Relaxed structures from a DFT study of these cases:
- a C dangling bond (backed by three Si) with added F near the interface of nitrided SiO2 on the polar faces of 4H-SiC
- a C dangling bond (backed by three Si) near the interface of nitrided SiO2 on the polar faces of 4H-SiC

They can include metastable forms and reference structures, such as a clean host or a free molecule. Learned potentials proposed many of the starting structures, and made any amorphous part.

A periodic cell (C83FH2N13O62Si122), relaxed in r2SCAN:
283
Lattice="11.0972 0 0 -0.4268 11.089 0 -0.4669 -0.38 26.8402" pbc="T T T"
C 7.98 0.69 0.55
C 2.023 2.065 0.703
C 3.299 7.303 0.709
C 0.211 7.951 0.691
C 10.124 2.937 0.792
C 6.338 6.524 0.764
N 5.003 1.381 0.926
C 1.241 5.048 0.873
N 8.374 8.789 0.894
N 5.407 9.568 0.876
N 2.45 10.252 0.943
N 10.542 10.973 0.896
N 7.097 3.61 0.974
N 4.2 4.289 0.979
N 9.244 5.832 1.016
Si 9.724 1.132 1.307
Si 5.033 7.861 1.303
Si 1.997 8.554 1.341
Si 10.047 9.292 1.293
Si 7.104 10.008 1.265
Si 1.576 0.327 1.354
Si 6.68 1.902 1.351
Si 3.756 2.593 1.36
Si 0.754 3.304 1.437
Si 8.777 4.137 1.431
Si 5.849 4.781 1.439
Si 2.98 5.528 1.449
Si 8.045 7.082 1.411
Si 4.139 10.761 1.364
Si -0.173 6.266 1.457
C 1.579 0.381 3.248
C 9.684 1.134 3.214
C 6.711 1.858 3.244
C 4.999 7.777 3.214
C 1.996 8.5 3.237
C 10.13 9.239 3.21
C 7.131 10.029 3.193
C 3.713 2.594 3.259
C 0.747 3.336 3.298
C 8.834 4.089 3.3
C 5.86 4.831 3.306
C 2.888 5.568 3.307
C -0.108 6.28 3.311
C 7.983 7.059 3.286
C 4.144 10.736 3.253
Si 8.84 10.487 3.849
Si 6.278 0.142 3.882
Si 3.288 0.872 3.893
Si 0.3 1.602 3.888
Si 8.409 2.353 3.891
Si 5.429 3.091 3.9
Si 2.457 3.829 3.917
Si 10.548 4.561 3.925
Si 7.561 5.33 3.926
Si 4.592 6.066 3.917
Si 1.596 6.791 3.913
Si 9.695 7.539 3.904
Si 6.704 8.3 3.871
Si 3.713 9.01 3.872
Si 0.725 9.742 3.875
C 6.279 0.139 5.784
C 3.293 0.875 5.788
C 0.303 1.608 5.779
C 8.415 2.352 5.785
C 5.435 3.095 5.79
C 2.45 3.836 5.8
C 10.552 4.57 5.803
C 7.561 5.325 5.806
C 4.585 6.065 5.801
C 1.591 6.792 5.802
C 9.694 7.537 5.792
C 6.7 8.284 5.778
C 3.714 9.006 5.779
C 0.73 9.739 5.774
C 8.84 10.481 5.756
Si 1.585 0.372 6.4
Si 9.693 1.111 6.396
Si 6.71 1.861 6.418
Si 3.731 2.602 6.413
Si 0.739 3.336 6.41
Si 8.837 4.085 6.409
Si 5.856 4.824 6.425
Si 2.879 5.565 6.419
Si -0.124 6.305 6.413
Si 7.984 7.051 6.42
Si 4.999 7.787 6.423
Si 2.011 8.516 6.424
Si 10.121 9.259 6.412
Si 7.132 10.001 6.409
Si 4.144 10.732 6.415
C 1.588 0.368 8.281
C 9.693 1.107 8.276
C 6.71 1.865 8.308
C 3.736 2.606 8.293
C 0.74 3.339 8.291
C 8.832 4.091 8.282
C 5.852 4.824 8.314
C 2.881 5.565 8.298
C -0.129 6.311 8.29
C 7.986 7.047 8.314
C 4.996 7.781 8.314
C 2.009 8.514 8.323
C 10.123 9.262 8.307
C 7.131 9.998 8.304
C 4.143 10.73 8.313
Si -0.113 -0.103 8.937
Si 7.99 0.632 8.937
Si 5.001 1.369 8.942
Si 2.038 2.082 8.891
Si 10.098 2.84 8.871
Si 7.135 3.595 8.94
Si 1.167 5.098 8.895
Si 9.272 5.807 8.936
Si 6.276 6.549 8.948
Si 8.416 8.775 8.943
Si 5.424 9.499 8.95
Si 4.148 4.33 8.952
Si 3.292 7.282 8.96
Si 0.296 8.024 8.954
Si 2.434 10.238 8.957
C 10.091 2.839 10.721
C -0.105 -0.093 10.843
C 7.992 0.637 10.835
C 4.996 1.37 10.838
C 2.048 2.072 10.753
C 7.142 3.601 10.835
C 1.169 5.11 10.757
C 9.276 5.805 10.839
C 6.279 6.548 10.844
C 8.418 8.783 10.837
C 4.151 4.332 10.861
C 3.284 7.274 10.868
C 0.283 8.021 10.864
C 5.418 9.488 10.851
C 2.428 10.233 10.87
Si 0.736 3.338 11.16
Si 9.713 1.147 11.443
Si 6.704 1.876 11.448
Si 8.87 4.068 11.444
Si 7.994 7.051 11.444
Si 1.594 0.399 11.508
Si 3.708 2.604 11.469
Si 5.869 4.826 11.486
Si 2.849 5.544 11.498
Si -0.116 6.28 11.495
Si 4.99 7.756 11.5
Si 1.988 8.5 11.494
Si 10.122 9.285 11.482
Si 7.123 10.003 11.462
Si 4.144 10.73 11.469
C 0.739 3.333 12.885
C 9.73 1.175 13.342
C 6.688 1.888 13.318
C 8.002 7.062 13.309
C 7.114 10.013 13.349
C 3.693 2.615 13.379
C 8.906 4.055 13.364
C 5.909 4.836 13.401
C 2.83 5.508 13.437
C 4.973 7.727 13.423
C 1.972 8.491 13.379
C 10.116 9.317 13.392
C 4.141 10.717 13.36
C 1.596 0.421 13.499
C -0.123 6.258 13.451
Si 0.363 1.843 13.909
Si 8.411 2.363 13.934
Si 2.217 3.74 13.901
Si -0.369 4.387 13.912
Si 7.667 5.335 13.934
Si 3.688 8.989 13.938
Si 6.259 0.164 13.956
Si 3.338 0.892 14.017
Si 5.427 3.132 13.999
Si 9.681 7.588 13.965
Si 6.703 8.268 13.981
Si 8.808 10.558 13.953
Si 4.557 5.968 14.065
Si 1.572 6.739 14.094
Si 0.721 9.75 14.078
C 0.739 3.304 15.207
O 7.96 5.457 15.549
H 6.716 8.261 15.462
O 3.642 0.973 15.642
O 8.394 2.198 15.574
O 3.492 8.953 15.562
O 8.559 10.745 15.589
N 6.306 0.415 15.701
O 4.559 5.687 15.707
N 9.509 7.783 15.676
N 5.38 3.108 15.761
N 0.738 9.439 15.826
N 1.641 6.807 15.873
Si 7.928 0.761 16.204
Si 5.061 1.47 16.306
H 0.724 3.278 16.296
Si 2.137 8.452 16.303
Si 8.996 6.325 16.441
Si 5.019 4.501 16.742
O 10.37 5.453 16.707
Si -0.62 8.786 16.705
Si 0.62 6.268 17.19
O 6.136 5.171 17.72
O 0.034 7.697 17.732
O 7.926 0.878 17.782
O 3.921 3.939 17.841
O 8.238 6.773 17.765
O 2.593 8.449 17.831
O 9.753 9.699 17.828
O 4.909 1.524 17.923
Si 6.886 6.35 18.531
O 1.168 5.671 18.617
O 5.966 7.679 18.675
O 0.297 0.649 18.82
Si 4.004 2.6 18.768
O 2.521 2.003 18.991
Si 10.017 10.476 19.217
Si 7.632 0.396 19.288
O 6.041 10.348 19.325
Si 2.478 8.868 19.372
O 2.095 10.438 19.403
Si 1.726 0.75 19.585
Si 5.548 8.839 19.73
O 9.016 -0.228 19.8
O 7.442 5.812 19.943
Si 0.686 6.391 20.035
O 3.961 8.778 19.993
O 7.429 1.749 20.144
O 10.144 6.233 20.117
O 1.441 7.849 20.1
O 4.644 2.824 20.225
O -0.373 9.803 20.55
Si 8.813 5.535 20.763
O 8.948 3.907 20.884
O 6.245 8.434 21.123
O 1.393 0.87 21.181
Si 7.94 2.718 21.352
O 1.188 5.669 21.398
Si 5.155 2.625 21.744
Si 0.197 10.665 21.826
O 6.571 3.398 21.91
O 5.468 1.079 22.142
O 7.562 10.435 22.149
O 8.58 6.167 22.223
O 8.661 1.832 22.507
Si 6.581 9.204 22.486
O 10.505 0.011 22.771
O 4.028 3.117 22.769
O 1.251 9.899 22.791
Si 8.954 0.313 22.999
Si 1.295 5.767 23.005
O 5.264 9.797 23.203
Si 5.264 0.231 23.506
O 1.873 4.358 23.5
Si 7.742 6.635 23.503
O 2.311 6.935 23.466
O 7.301 8.174 23.454
O 6.434 5.694 23.69
O 3.698 0.252 23.814
O -0.102 6.046 23.753
Si 3.206 3.658 24.04
Si 2.031 10.375 24.138
O 8.605 -0.027 24.563
O 4.597 7.316 24.638
O 6.117 0.814 24.778
O 4.212 4.68 24.795
Si 5.306 5.867 24.824
O 8.668 6.627 24.806
Si 3.006 7.549 24.78
O 2.605 9.091 24.911
O 2.659 2.519 25.05
O 1.499 0.144 25.112
Si 10.112 6.016 25.105
O -0.077 2.165 25.189
O 8.238 2.316 25.356
O 9.78 4.455 25.439
Si 7.58 0.818 25.509
Si 1.411 1.673 25.658
Si 9.696 2.892 25.803
O 2.573 6.762 26.133
O -0.271 7.092 26.138
O 6.127 5.898 26.212
F 1.012 4.573 26.286

A periodic cell (C83FH2N13O62Si122), relaxed in r2SCAN:
283
Lattice="11.0972 0 0 -0.4268 11.089 0 -0.4669 -0.38 26.8402" pbc="T T T"
O 3.429 6.33 0.332
C 3.355 7.758 0.273
C 7.977 0.68 0.551
C 1.989 2.043 0.702
C 6.289 6.508 0.746
C 0.191 7.927 0.675
C 10.083 2.9 0.794
N 5.006 1.337 0.926
C 1.167 4.978 0.877
N 8.354 8.775 0.892
N 5.447 9.641 0.875
N 2.434 10.308 0.936
N 10.52 10.952 0.895
N 7.084 3.589 0.972
N 4.212 4.103 1.012
N 9.217 5.817 1.017
Si 5.03 7.958 1.2
Si 1.976 8.612 1.238
Si 9.701 1.11 1.308
Si 10.025 9.268 1.286
Si 7.118 10.025 1.274
Si 1.546 0.329 1.357
Si 6.674 1.884 1.351
Si 3.744 2.482 1.385
Si 0.699 3.252 1.436
Si 8.753 4.117 1.431
Si 5.818 4.741 1.431
Si 2.941 5.249 1.422
Si 8.01 7.066 1.406
Si 4.14 10.762 1.367
Si -0.194 6.242 1.458
C 4.975 7.762 3.144
C 1.558 0.355 3.25
C 9.668 1.109 3.216
C 6.696 1.835 3.242
C 1.993 8.469 3.164
C 10.114 9.212 3.201
C 7.126 10.013 3.197
C 3.69 2.536 3.278
C 0.724 3.305 3.296
C 8.817 4.067 3.298
C 5.842 4.801 3.296
C 2.878 5.523 3.255
C -0.128 6.256 3.303
C 7.963 7.037 3.279
C 4.129 10.711 3.252
Si 6.681 8.279 3.846
Si 3.699 8.981 3.839
Si 0.715 9.706 3.849
Si 6.265 0.119 3.881
Si 3.268 0.829 3.907
Si 0.281 1.573 3.894
Si 8.393 2.331 3.89
Si 5.409 3.062 3.898
Si 2.439 3.784 3.914
Si 10.53 4.537 3.921
Si 7.541 5.307 3.918
Si 4.578 6.048 3.869
Si 1.587 6.763 3.864
Si 9.677 7.515 3.897
Si 8.831 10.463 3.852
C 6.266 0.118 5.782
C 3.279 0.845 5.795
C 0.291 1.584 5.782
C 8.403 2.33 5.784
C 5.421 3.072 5.787
C 2.438 3.813 5.792
C 10.54 4.548 5.798
C 7.547 5.304 5.799
C 4.57 6.046 5.768
C 1.584 6.769 5.767
C 9.681 7.514 5.784
C 6.682 8.262 5.76
C 3.702 8.981 5.756
C 0.723 9.709 5.756
C 8.831 10.458 5.756
Si 1.572 0.343 6.397
Si 9.68 1.089 6.396
Si 6.697 1.84 6.415
Si 3.719 2.577 6.41
Si 0.726 3.314 6.407
Si 8.824 4.065 6.405
Si 5.84 4.806 6.411
Si 2.87 5.546 6.4
Si -0.131 6.284 6.398
Si 7.969 7.03 6.41
Si 4.984 7.764 6.405
Si 2.003 8.489 6.407
Si 10.113 9.235 6.404
Si 7.12 9.977 6.401
Si 4.133 10.704 6.41
C 1.578 0.345 8.278
C 9.684 1.088 8.274
C 6.7 1.846 8.305
C 3.727 2.587 8.289
C 0.731 3.32 8.287
C 8.823 4.073 8.278
C 5.841 4.807 8.303
C 2.874 5.547 8.284
C -0.134 6.293 8.279
C 7.977 7.029 8.305
C 4.987 7.76 8.302
C 2.002 8.492 8.311
C 10.116 9.242 8.3
C 7.122 9.977 8.297
C 4.135 10.708 8.308
Si -0.122 -0.123 8.934
Si 7.98 0.613 8.934
Si 4.992 1.35 8.937
Si 2.029 2.062 8.887
Si 10.089 2.822 8.867
Si 7.125 3.579 8.933
Si 4.139 4.313 8.946
Si 1.161 5.08 8.888
Si 9.266 5.791 8.929
Si 6.268 6.532 8.94
Si 0.29 8.005 8.948
Si 8.409 8.756 8.937
Si 5.416 9.478 8.944
Si 3.284 7.263 8.952
Si 2.425 10.216 8.952
C 2.043 2.056 10.749
C 10.086 2.824 10.717
C -0.111 -0.11 10.839
C 7.985 0.622 10.832
C 4.99 1.355 10.833
C 7.136 3.586 10.829
C 1.166 5.095 10.752
C 9.273 5.791 10.835
C 6.276 6.534 10.839
C 8.413 8.768 10.834
C 5.412 9.472 10.846
C 4.146 4.319 10.86
C 3.279 7.258 10.863
C 0.279 8.006 10.861
C 2.422 10.215 10.866
Si 0.732 3.323 11.157
Si 9.708 1.132 11.439
Si 6.697 1.862 11.445
Si 8.865 4.053 11.438
Si 7.991 7.037 11.443
Si 1.589 0.383 11.503
Si 3.704 2.59 11.466
Si 5.867 4.812 11.485
Si 2.844 5.531 11.5
Si -0.118 6.266 11.496
Si 4.986 7.741 11.495
Si 1.984 8.482 11.495
Si 10.117 9.269 11.48
Si 7.117 9.988 11.459
Si 4.139 10.715 11.465
C 0.738 3.321 12.882
C 9.726 1.163 13.337
C 6.684 1.877 13.315
C 8.004 7.051 13.311
C 7.109 10.002 13.349
C 3.691 2.605 13.378
C 8.906 4.041 13.355
C 5.913 4.827 13.405
C 2.828 5.498 13.448
C 4.972 7.717 13.418
C 1.969 8.477 13.383
C 10.113 9.306 13.391
C 4.138 10.707 13.356
C 1.594 0.411 13.493
C -0.121 6.245 13.459
Si 0.359 1.83 13.904
Si 8.408 2.352 13.927
Si 2.215 3.728 13.902
Si -0.372 4.374 13.907
Si 7.679 5.324 13.94
Si 3.687 8.979 13.933
Si 6.254 0.155 13.959
Si 3.336 0.882 14.014
Si 5.426 3.124 14
Si 9.684 7.578 13.969
Si 6.702 8.256 13.979
Si 8.803 10.548 13.953
Si 4.561 5.961 14.066
Si 1.573 6.728 14.121
Si 0.72 9.742 14.074
C 0.732 3.289 15.204
H 6.714 8.247 15.461
O 3.638 0.97 15.64
O 8.391 2.194 15.567
O 8.018 5.436 15.551
O 3.499 8.951 15.557
O 8.547 10.74 15.588
N 6.298 0.414 15.706
O 4.579 5.695 15.71
N 9.535 7.77 15.682
N 5.378 3.109 15.764
N 0.742 9.446 15.821
N 1.65 6.815 15.913
Si 7.922 0.762 16.206
Si 5.052 1.471 16.311
H 0.713 3.265 16.293
Si 2.143 8.47 16.308
Si 9.04 6.312 16.455
Si 5.038 4.51 16.745
Si -0.613 8.795 16.709
O 10.414 5.458 16.781
Si 0.648 6.298 17.27
O 6.164 5.178 17.719
O 7.923 0.9 17.783
O 3.938 3.965 17.848
O 8.267 6.779 17.764
O 0.042 7.734 17.762
O 2.598 8.524 17.833
O 9.755 9.729 17.816
O 4.887 1.533 17.927
Si 6.922 6.352 18.534
O 1.198 5.75 18.727
O 6.008 7.687 18.681
O 0.341 0.661 18.805
Si 4.015 2.631 18.782
O 2.524 2.073 19.046
Si 10.042 10.504 19.202
Si 7.66 0.432 19.3
O 6.089 10.363 19.346
Si 2.519 8.945 19.374
O 2.169 10.52 19.438
Si 1.744 0.796 19.611
Si 5.592 8.851 19.731
O 9.057 -0.167 19.804
O 7.497 5.813 19.937
O 4.004 8.806 19.978
O 1.464 7.965 20.112
O 7.459 1.791 20.153
O 4.688 2.861 20.224
Si 0.743 6.496 20.153
O 10.208 6.263 20.253
O -0.359 9.816 20.532
Si 8.836 5.568 20.821
O 8.978 3.941 20.954
O 6.27 8.426 21.13
O 1.369 0.89 21.2
Si 7.96 2.745 21.381
O 1.314 5.957 21.582
Si 5.171 2.656 21.751
Si 0.193 10.662 21.825
O 6.588 3.425 21.937
O 5.497 1.111 22.138
O 7.535 10.46 22.143
O 8.507 6.22 22.252
O 8.676 1.838 22.525
Si 6.559 9.226 22.487
O 10.491 -0.024 22.771
O 4.019 3.128 22.762
O 1.254 9.891 22.786
Si 8.947 0.311 23.002
Si 1.274 5.835 23.199
O 5.212 9.808 23.158
Si 5.243 0.247 23.482
O 1.862 4.373 23.488
Si 7.668 6.679 23.531
O 7.264 8.23 23.502
O 3.668 0.323 23.743
O 6.328 5.776 23.678
O -0.232 5.969 23.744
Si 3.182 3.654 24.032
O 2.116 6.883 24.104
Si 2.029 10.427 24.116
O 8.594 -0.04 24.563
O 6.091 0.776 24.781
O 4.182 4.656 24.81
O 8.582 6.626 24.846
Si 5.249 5.856 24.869
O 4.516 7.297 24.859
O 2.619 2.523 25.044
O 2.676 9.236 24.962
O 1.458 0.169 25.068
Si 10.021 5.991 25.119
O -0.116 2.172 25.192
Si 2.984 7.691 25.207
O 8.193 2.294 25.354
Si 7.556 0.791 25.508
O 9.689 4.437 25.466
Si 1.373 1.679 25.653
Si 9.646 2.871 25.809
O -0.281 7.052 26.121
O 6.137 5.812 26.219
F 0.936 4.54 26.286

A periodic cell (C83FH2N13O62Si122), relaxed in HSE06:
283
Lattice="11.0972 0 0 -0.4268 11.089 0 -0.4669 -0.38 26.8402" pbc="T T T"
C 7.984 0.687 0.565
C 2.028 2.064 0.718
C 3.302 7.305 0.719
C 0.207 7.945 0.697
C 10.126 2.935 0.814
C 6.335 6.524 0.772
C 1.243 5.048 0.884
N 8.374 8.787 0.917
N 5.408 9.567 0.901
N 10.544 10.97 0.918
N 5.006 1.378 0.95
N 7.099 3.608 0.996
N 4.202 4.287 1.003
N 9.243 5.829 1.039
N 2.452 10.249 0.964
Si 9.727 1.129 1.325
Si 5.033 7.861 1.326
Si 10.047 9.288 1.311
Si 7.104 10.005 1.285
Si 1.578 0.325 1.371
Si 6.683 1.9 1.369
Si 3.76 2.591 1.381
Si 8.043 7.08 1.427
Si 1.995 8.552 1.355
Si 4.14 10.759 1.387
Si 0.758 3.304 1.453
Si 8.777 4.136 1.452
Si 5.85 4.78 1.457
Si 2.982 5.529 1.468
Si -0.174 6.262 1.476
C 9.685 1.132 3.228
C 4.998 7.776 3.231
C 1.995 8.498 3.248
C 10.13 9.237 3.223
C 7.131 10.028 3.208
C 1.58 0.38 3.261
C 6.713 1.855 3.259
C 3.714 2.592 3.275
C 0.748 3.335 3.311
C 8.834 4.087 3.317
C 5.86 4.83 3.321
C 2.888 5.567 3.323
C -0.109 6.279 3.326
C 7.98 7.057 3.299
C 4.143 10.734 3.271
Si 6.279 0.14 3.895
Si 3.288 0.87 3.906
Si 0.301 1.601 3.899
Si 8.409 2.351 3.904
Si 5.43 3.09 3.911
Si 2.458 3.829 3.929
Si 10.548 4.559 3.936
Si 7.561 5.329 3.938
Si 4.592 6.065 3.93
Si 1.595 6.79 3.925
Si 9.694 7.537 3.915
Si 6.703 8.299 3.884
Si 3.712 9.008 3.884
Si 0.724 9.74 3.886
Si 8.841 10.484 3.86
C 6.278 0.138 5.793
C 3.292 0.874 5.797
C 0.302 1.607 5.787
C 8.414 2.35 5.794
C 5.435 3.093 5.798
C 2.45 3.834 5.808
C 10.552 4.569 5.812
C 7.56 5.324 5.815
C 4.584 6.063 5.81
C 1.59 6.791 5.81
C 9.693 7.535 5.8
C 6.699 8.283 5.786
C 3.713 9.004 5.787
C 0.729 9.737 5.782
C 8.839 10.479 5.764
Si 1.584 0.37 6.405
Si 9.692 1.108 6.4
Si 6.709 1.859 6.424
Si 3.731 2.6 6.418
Si 0.738 3.334 6.415
Si 8.836 4.083 6.413
Si 5.855 4.823 6.431
Si 2.879 5.563 6.424
Si -0.125 6.303 6.418
Si 7.983 7.05 6.426
Si 4.998 7.785 6.429
Si 2.01 8.514 6.431
Si 10.121 9.258 6.417
Si 7.132 9.999 6.415
Si 4.143 10.73 6.421
C 1.586 0.365 8.283
C 9.692 1.104 8.277
C 6.708 1.863 8.311
C 3.736 2.604 8.294
C 0.739 3.337 8.294
C 8.83 4.089 8.284
C 5.85 4.822 8.316
C 2.881 5.563 8.3
C -0.131 6.309 8.291
C 7.984 7.045 8.316
C 4.995 7.779 8.317
C 2.008 8.512 8.326
C 10.121 9.26 8.309
C 7.129 9.996 8.306
C 4.141 10.728 8.316
Si -0.114 -0.105 8.937
Si 7.989 0.63 8.937
Si 4.999 1.367 8.942
Si 2.038 2.079 8.889
Si 10.095 2.838 8.867
Si 7.134 3.593 8.939
Si 1.166 5.097 8.892
Si 9.27 5.805 8.935
Si 6.275 6.547 8.948
Si 8.415 8.773 8.942
Si 4.147 4.328 8.952
Si 3.29 7.28 8.961
Si 0.294 8.022 8.954
Si 5.422 9.496 8.95
Si 2.432 10.236 8.958
C 2.048 2.068 10.747
C 10.087 2.836 10.714
C -0.107 -0.096 10.839
C 7.99 0.635 10.831
C 4.994 1.367 10.834
C 7.14 3.599 10.831
C 1.167 5.11 10.751
C 9.274 5.802 10.834
C 6.277 6.546 10.84
C 8.416 8.781 10.833
C 5.415 9.485 10.848
C 4.149 4.33 10.858
C 3.281 7.271 10.864
C 0.28 8.019 10.86
C 2.425 10.23 10.866
Si 0.734 3.336 11.142
Si 9.711 1.145 11.435
Si 6.701 1.875 11.44
Si 8.868 4.065 11.437
Si 7.992 7.049 11.435
Si 1.591 0.397 11.503
Si 3.706 2.602 11.462
Si 5.867 4.823 11.48
Si 2.846 5.542 11.492
Si -0.119 6.277 11.49
Si 4.987 7.752 11.494
Si 1.986 8.496 11.486
Si 10.119 9.283 11.475
Si 7.121 10.001 11.454
Si 4.141 10.728 11.462
C 0.735 3.33 12.865
C 9.729 1.173 13.331
C 6.685 1.887 13.307
C 8 7.061 13.297
C 7.109 10.011 13.338
C 4.137 10.714 13.35
C 3.688 2.615 13.369
C 8.906 4.051 13.352
C 5.908 4.833 13.392
C 2.825 5.503 13.427
C -0.127 6.253 13.44
C 4.969 7.722 13.414
C 1.967 8.486 13.369
C 10.112 9.316 13.382
C 1.592 0.419 13.488
Si 6.255 0.164 13.943
Si 0.359 1.842 13.888
Si 8.408 2.36 13.92
Si 2.211 3.737 13.882
Si -0.371 4.383 13.894
Si 7.668 5.334 13.92
Si 3.684 8.984 13.925
Si 8.802 10.557 13.941
Si 3.335 0.891 14.002
Si 5.423 3.13 13.988
Si 9.679 7.585 13.952
Si 6.701 8.265 13.966
Si 4.553 5.962 14.055
Si 1.567 6.734 14.082
Si 0.718 9.745 14.063
C 0.735 3.301 15.178
H 6.716 8.259 15.446
O 7.967 5.457 15.53
O 3.484 8.943 15.546
O 3.641 0.973 15.624
O 8.39 2.195 15.557
O 8.547 10.745 15.573
N 6.3 0.418 15.684
N 5.374 3.107 15.748
O 4.551 5.674 15.693
N 9.508 7.781 15.663
N 0.736 9.431 15.806
N 1.634 6.801 15.859
Si 7.921 0.762 16.184
Si 5.056 1.471 16.288
H 0.718 3.273 16.265
Si 2.128 8.444 16.282
Si 8.998 6.324 16.425
Si 5.017 4.497 16.733
O 10.369 5.45 16.69
Si -0.617 8.78 16.689
Si 0.614 6.265 17.178
O 6.133 5.175 17.704
O 8.234 6.767 17.746
O 0.03 7.691 17.714
O 7.916 0.878 17.762
O 3.93 3.934 17.839
O 2.578 8.449 17.809
O 9.78 9.702 17.815
O 4.901 1.52 17.902
Si 6.887 6.346 18.518
O 1.156 5.668 18.607
O 5.97 7.673 18.675
O 0.286 0.66 18.818
Si 4 2.589 18.755
O 2.517 1.994 18.965
Si 10.018 10.479 19.207
Si 7.627 0.384 19.262
Si 2.466 8.866 19.348
O 6.034 10.341 19.297
O 2.076 10.433 19.385
Si 1.72 0.749 19.57
Si 5.539 8.839 19.714
O 9.004 -0.252 19.767
O 7.447 5.807 19.926
Si 0.68 6.389 20.026
O 3.951 8.779 19.961
O 7.428 1.727 20.13
O 10.142 6.218 20.115
O 1.431 7.848 20.077
O 4.626 2.788 20.221
O -0.377 9.824 20.55
Si 8.81 5.516 20.751
O 8.938 3.888 20.857
O 6.219 8.454 21.117
O 1.401 0.879 21.165
Si 7.929 2.705 21.332
O 1.181 5.688 21.399
Si 5.147 2.612 21.737
Si 0.197 10.688 21.822
O 6.56 3.39 21.877
O 7.588 10.419 22.145
O 5.47 1.077 22.161
O 8.574 6.126 22.218
O 8.639 1.829 22.499
Si 6.592 9.203 22.479
O 10.509 0.047 22.763
O 4.029 3.112 22.766
O 1.246 9.928 22.795
Si 8.954 0.319 22.996
Si 1.291 5.765 23.006
O 5.297 9.805 23.223
O 7.313 8.154 23.421
Si 5.277 0.23 23.525
O 1.881 4.355 23.475
Si 7.746 6.617 23.495
O 2.298 6.929 23.484
O 6.436 5.688 23.709
O 3.713 0.238 23.835
O -0.098 6.028 23.772
Si 3.207 3.659 24.031
Si 2.03 10.38 24.145
O 8.603 -0.02 24.558
O 4.588 7.312 24.623
O 6.125 0.817 24.796
O 4.209 4.681 24.786
Si 5.299 5.869 24.829
O 8.673 6.623 24.796
Si 3.001 7.548 24.788
O 2.585 9.085 24.909
O 2.654 2.53 25.05
O 1.509 0.154 25.122
Si 10.111 6.014 25.119
O -0.07 2.175 25.216
O 8.249 2.311 25.376
Si 7.588 0.817 25.519
O 9.776 4.458 25.467
Si 1.417 1.679 25.671
Si 9.701 2.895 25.827
O 6.093 5.911 26.229
O 2.596 6.777 26.155
O -0.289 7.091 26.16
F 1.003 4.589 26.318
